Relaxed structures from a DFT study of CCCCC adsorbed on Si-terminated PtSi(011) (axes b < a < c)

They can include metastable forms and reference structures, such as a clean host or a free molecule. Learned potentials proposed many of the starting structures, and made any amorphous part.

A slab (C5Pt48Si48), relaxed in rev-vdW-DF2 with the first 48 atoms held:
101
Lattice="13.2958 0 0 -5.9615 11.8844 0 0 0 25" pbc="T T F"
Si 6.135 1.099 6
Si 12.101 1.52 6
Si 1.321 4.07 6
Si 7.286 4.491 6
Si -3.494 7.041 6
Si 2.472 7.462 6
Si 4.988 10.012 6
Si -2.342 10.433 6
Pt 3.877 0.831 6.859
Pt 8.06 2.352 6.859
Pt -0.938 3.802 6.859
Pt 3.245 5.323 6.859
Pt 7.544 6.773 6.859
Pt -1.569 8.294 6.859
Pt 2.729 9.744 6.859
Pt 6.912 11.265 6.859
Pt 10.164 0.376 7.21
Pt 1.167 1.826 7.21
Pt 5.35 3.347 7.21
Pt 9.648 4.797 7.21
Pt 0.535 6.318 7.21
Pt 4.834 7.768 7.21
Pt -4.279 9.289 7.21
Pt 0.019 10.739 7.21
Si 7.906 0.108 8.069
Si 10.422 2.658 8.069
Si 3.091 3.079 8.069
Si 5.607 5.629 8.069
Si -1.723 6.051 8.069
Si 0.793 8.601 8.069
Si 6.758 9.022 8.069
Si -4.021 11.572 8.069
Si 4.608 0.151 9.099
Si 7.124 2.701 9.099
Si -0.206 3.122 9.099
Si 2.31 5.672 9.099
Si 8.275 6.093 9.099
Si -2.505 8.643 9.099
Si 3.461 9.065 9.099
Si 5.977 11.615 9.099
Pt 0.567 0.984 9.958
Pt 4.866 2.433 9.958
Pt 9.049 3.955 9.958
Pt 0.051 5.405 9.958
Pt 4.234 6.926 9.958
Pt 8.533 8.376 9.958
Pt -0.58 9.897 9.958
Pt 3.719 11.347 9.958
Pt 6.364 4.925 10.199
Pt 6.948 0.47 10.264
Pt 11.176 1.965 10.265
Pt 2.132 3.428 10.276
Pt -2.671 6.408 10.257
Pt 1.541 7.909 10.26
Pt 5.791 9.399 10.268
Pt -3.273 10.874 10.298
Si 4.113 4.624 11.043
Si 6.537 7.24 11.029
Si 8.951 1.625 11.121
Si -1.962 4.263 11.121
Si -0.697 7.589 11.122
Si 1.69 10.214 11.122
Si 7.79 10.56 11.14
Si 2.844 1.288 11.154
Si -0.392 1.209 12.302
Si 5.552 1.62 12.303
Si 8.085 4.146 12.295
Si 0.695 4.601 12.281
Si 3.186 7.179 12.272
Si 9.221 7.587 12.275
Si -1.612 10.158 12.308
Si 4.4 10.549 12.282
Pt 5.712 3.962 12.887
Pt 10.58 0.951 13.05
Pt 10.052 5.389 13.018
Pt 0.877 6.926 13.035
Pt 5.199 8.332 12.989
Pt 1.562 2.413 13.143
Pt 2.995 4.881 13.112
Pt 7.264 6.344 13.059
Pt 0.389 11.327 13.062
Pt 7.858 1.858 13.205
Pt -1.215 3.378 13.207
Pt -1.801 7.857 13.214
Pt 2.429 9.35 13.202
Pt -3.928 9.851 13.162
Pt 3.599 0.473 13.29
Pt 6.713 10.805 13.258
Si 4.956 6.089 14.002
Si 1.295 0.177 14.171
Si 3.832 2.82 14.204
Si 9.794 3.12 14.151
Si -1.016 5.683 14.168
Si 7.409 8.627 14.167
Si 0.146 9.08 14.171
Si 2.7 11.62 14.184
C 7.22 7.577 15.631
C 4.431 3.44 15.794
C 5.392 5.808 15.92
C 4.969 4.533 16.137
C 6.431 6.677 16.056

A slab (C5Pt48Si48), relaxed in rev-vdW-DF2 with the first 48 atoms held:
101
Lattice="13.2958 0 0 -5.9615 11.8844 0 0 0 25" pbc="T T F"
Si 6.135 1.099 6
Si 12.101 1.52 6
Si 1.321 4.07 6
Si 7.286 4.491 6
Si -3.494 7.041 6
Si 2.472 7.462 6
Si 4.988 10.012 6
Si -2.342 10.433 6
Pt 3.877 0.831 6.859
Pt 8.06 2.352 6.859
Pt -0.938 3.802 6.859
Pt 3.245 5.323 6.859
Pt 7.544 6.773 6.859
Pt -1.569 8.294 6.859
Pt 2.729 9.744 6.859
Pt 6.912 11.265 6.859
Pt 10.164 0.376 7.21
Pt 1.167 1.826 7.21
Pt 5.35 3.347 7.21
Pt 9.648 4.797 7.21
Pt 0.535 6.318 7.21
Pt 4.834 7.768 7.21
Pt -4.279 9.289 7.21
Pt 0.019 10.739 7.21
Si 7.906 0.108 8.069
Si 10.422 2.658 8.069
Si 3.091 3.079 8.069
Si 5.607 5.629 8.069
Si -1.723 6.051 8.069
Si 0.793 8.601 8.069
Si 6.758 9.022 8.069
Si -4.021 11.572 8.069
Si 4.608 0.151 9.099
Si 7.124 2.701 9.099
Si -0.206 3.122 9.099
Si 2.31 5.672 9.099
Si 8.275 6.093 9.099
Si -2.505 8.643 9.099
Si 3.461 9.065 9.099
Si 5.977 11.615 9.099
Pt 0.567 0.984 9.958
Pt 4.866 2.433 9.958
Pt 9.049 3.955 9.958
Pt 0.051 5.405 9.958
Pt 4.234 6.926 9.958
Pt 8.533 8.376 9.958
Pt -0.58 9.897 9.958
Pt 3.719 11.347 9.958
Pt 6.961 0.457 10.24
Pt -2.685 6.377 10.228
Pt 1.573 7.946 10.25
Pt 11.174 1.96 10.259
Pt 2.131 3.423 10.259
Pt 6.363 4.939 10.264
Pt 5.794 9.389 10.281
Pt -3.268 10.884 10.258
Si -0.743 7.65 11.008
Si 2.845 1.286 11.119
Si 8.935 1.636 11.117
Si 4.13 4.606 11.108
Si 6.507 7.244 11.101
Si 7.79 10.565 11.123
Si -1.968 4.24 11.156
Si 1.667 10.217 11.216
Si 3.262 7.158 12.247
Si -0.466 1.221 12.303
Si 5.527 1.68 12.281
Si 8.067 4.224 12.289
Si 0.733 4.462 12.252
Si 9.191 7.582 12.294
Si 4.325 10.509 12.318
Si -1.514 10.139 12.387
Pt 0.906 6.783 12.719
Pt 10.504 0.947 13.049
Pt -3.924 9.904 13.012
Pt 0.392 11.449 13.006
Pt 1.543 2.369 13.088
Pt 5.739 3.957 13.062
Pt 10.064 5.397 13.054
Pt -1.782 7.876 13.1
Pt 5.164 8.354 13.137
Pt 3.574 0.424 13.202
Pt 7.858 1.969 13.211
Pt 3.036 4.828 13.186
Pt 7.218 6.389 13.184
Pt 6.652 10.817 13.217
Pt -1.227 3.396 13.311
Pt 2.337 9.341 13.351
Si -0.927 5.774 14.081
Si 7.43 8.694 14.144
Si 2.577 11.647 14.127
Si 1.286 0.126 14.15
Si 3.841 2.697 14.188
Si 9.774 3.169 14.18
Si 4.931 6.1 14.155
Si 0.429 8.194 14.541
C -0.785 7.085 15.475
C 8.056 8.383 15.793
C -1.834 7.357 16.293
C 9.095 8.021 16.387
C -2.973 7.635 16.734

A slab (C5Pt48Si48), relaxed in rev-vdW-DF2 with the first 48 atoms held:
101
Lattice="13.2958 0 0 -5.9615 11.8844 0 0 0 25" pbc="T T F"
Si 6.135 1.099 6
Si 12.101 1.52 6
Si 1.321 4.07 6
Si 7.286 4.491 6
Si -3.494 7.041 6
Si 2.472 7.462 6
Si 4.988 10.012 6
Si -2.342 10.433 6
Pt 3.877 0.831 6.859
Pt 8.06 2.352 6.859
Pt -0.938 3.802 6.859
Pt 3.245 5.323 6.859
Pt 7.544 6.773 6.859
Pt -1.569 8.294 6.859
Pt 2.729 9.744 6.859
Pt 6.912 11.265 6.859
Pt 10.164 0.376 7.21
Pt 1.167 1.826 7.21
Pt 5.35 3.347 7.21
Pt 9.648 4.797 7.21
Pt 0.535 6.318 7.21
Pt 4.834 7.768 7.21
Pt -4.279 9.289 7.21
Pt 0.019 10.739 7.21
Si 7.906 0.108 8.069
Si 10.422 2.658 8.069
Si 3.091 3.079 8.069
Si 5.607 5.629 8.069
Si -1.723 6.051 8.069
Si 0.793 8.601 8.069
Si 6.758 9.022 8.069
Si -4.021 11.572 8.069
Si 4.608 0.151 9.099
Si 7.124 2.701 9.099
Si -0.206 3.122 9.099
Si 2.31 5.672 9.099
Si 8.275 6.093 9.099
Si -2.505 8.643 9.099
Si 3.461 9.065 9.099
Si 5.977 11.615 9.099
Pt 0.567 0.984 9.958
Pt 4.866 2.433 9.958
Pt 9.049 3.955 9.958
Pt 0.051 5.405 9.958
Pt 4.234 6.926 9.958
Pt 8.533 8.376 9.958
Pt -0.58 9.897 9.958
Pt 3.719 11.347 9.958
Pt 6.964 0.472 10.236
Pt 5.793 9.38 10.25
Pt -3.292 10.883 10.223
Pt 11.183 1.963 10.257
Pt 2.124 3.456 10.293
Pt 6.35 4.938 10.268
Pt -2.678 6.398 10.255
Pt 1.562 7.908 10.296
Si 2.851 1.306 11.064
Si 8.951 1.64 11.12
Si -1.961 4.258 11.123
Si 4.115 4.634 11.128
Si 6.494 7.244 11.132
Si -0.671 7.553 11.094
Si 1.722 10.213 11.127
Si 7.739 10.589 11.117
Si -1.593 10.098 12.202
Si -0.397 1.21 12.342
Si 5.527 1.679 12.287
Si 8.02 4.19 12.291
Si 0.722 4.62 12.322
Si 3.179 7.232 12.299
Si 9.161 7.505 12.264
Si 4.377 10.571 12.332
Pt -3.964 9.832 12.868
Pt 10.025 5.359 13.026
Pt 5.18 8.403 13.048
Pt 0.392 11.357 12.954
Pt 3.603 0.381 13.06
Pt 10.549 0.991 13.051
Pt 1.578 2.388 13.127
Pt 5.669 3.958 13.067
Pt -1.825 7.802 13.123
Pt 7.826 1.905 13.192
Pt -1.215 3.386 13.202
Pt 2.998 4.964 13.211
Pt 7.205 6.34 13.211
Pt 0.855 6.94 13.172
Pt 2.374 9.382 13.278
Pt 6.711 10.834 13.272
Si 7.482 8.644 14.114
Si 0.032 9.143 14.146
Si 3.762 2.859 14.202
Si 9.782 3.129 14.164
Si -1.023 5.674 14.17
Si 4.938 6.164 14.18
Si 2.631 11.662 14.155
Si 1.517 0.045 14.286
C -2.772 11.758 15.43
C -1.045 9.76 15.489
C -1.927 10.646 15.568
C 3.616 1.14 15.837
C 3.866 2.375 15.944

A slab (C5Pt48Si48), relaxed in rev-vdW-DF2 with the first 48 atoms held:
101
Lattice="13.2958 0 0 -5.9615 11.8844 0 0 0 25" pbc="T T F"
Si 6.135 1.099 6
Si 12.101 1.52 6
Si 1.321 4.07 6
Si 7.286 4.491 6
Si -3.494 7.041 6
Si 2.472 7.462 6
Si 4.988 10.012 6
Si -2.342 10.433 6
Pt 3.877 0.831 6.859
Pt 8.06 2.352 6.859
Pt -0.938 3.802 6.859
Pt 3.245 5.323 6.859
Pt 7.544 6.773 6.859
Pt -1.569 8.294 6.859
Pt 2.729 9.744 6.859
Pt 6.912 11.265 6.859
Pt 10.164 0.376 7.21
Pt 1.167 1.826 7.21
Pt 5.35 3.347 7.21
Pt 9.648 4.797 7.21
Pt 0.535 6.318 7.21
Pt 4.834 7.768 7.21
Pt -4.279 9.289 7.21
Pt 0.019 10.739 7.21
Si 7.906 0.108 8.069
Si 10.422 2.658 8.069
Si 3.091 3.079 8.069
Si 5.607 5.629 8.069
Si -1.723 6.051 8.069
Si 0.793 8.601 8.069
Si 6.758 9.022 8.069
Si -4.021 11.572 8.069
Si 4.608 0.151 9.099
Si 7.124 2.701 9.099
Si -0.206 3.122 9.099
Si 2.31 5.672 9.099
Si 8.275 6.093 9.099
Si -2.505 8.643 9.099
Si 3.461 9.065 9.099
Si 5.977 11.615 9.099
Pt 0.567 0.984 9.958
Pt 4.866 2.433 9.958
Pt 9.049 3.955 9.958
Pt 0.051 5.405 9.958
Pt 4.234 6.926 9.958
Pt 8.533 8.376 9.958
Pt -0.58 9.897 9.958
Pt 3.719 11.347 9.958
Pt 2.131 3.429 10.241
Pt 6.95 0.475 10.257
Pt 11.168 1.963 10.255
Pt 6.369 4.938 10.276
Pt -2.685 6.414 10.273
Pt 1.543 7.916 10.25
Pt 5.806 9.38 10.274
Pt -3.268 10.881 10.26
Si 2.847 1.298 11.12
Si 8.934 1.643 11.125
Si -1.972 4.264 11.102
Si 4.123 4.606 11.088
Si 6.533 7.24 11.124
Si -0.693 7.593 11.109
Si 1.695 10.219 11.119
Si 7.8 10.555 11.121
Si -0.437 1.228 12.283
Si 5.529 1.662 12.298
Si 8.035 4.203 12.289
Si 0.708 4.621 12.291
Si 3.238 7.18 12.285
Si 9.217 7.592 12.283
Si -1.571 10.152 12.292
Si 4.391 10.564 12.289
Pt 10.537 0.99 13.032
Pt 1.536 2.433 13.032
Pt 0.9 6.942 12.997
Pt -3.894 9.903 13.049
Pt 0.405 11.358 13.045
Pt 5.71 3.97 13.083
Pt 3.02 4.882 13.143
Pt 10.016 5.39 13.096
Pt 5.222 8.364 13.054
Pt 3.573 0.433 13.203
Pt 7.828 1.915 13.211
Pt -1.248 3.414 13.192
Pt 7.28 6.398 13.234
Pt -1.787 7.865 13.207
Pt 2.441 9.352 13.194
Pt 6.686 10.82 13.198
Si 3.803 2.727 14.139
Si 9.767 3.144 14.142
Si 5.029 6.122 14.148
Si 7.505 8.681 14.148
Si 0.166 9.087 14.138
Si 1.294 0.172 14.165
Si -1.053 5.72 14.152
Si 2.672 11.646 14.168
C 4.255 6.195 15.739
C -0.451 5.546 15.811
C 3.122 6.063 16.309
C 0.693 5.708 16.356
C 1.915 5.879 16.768
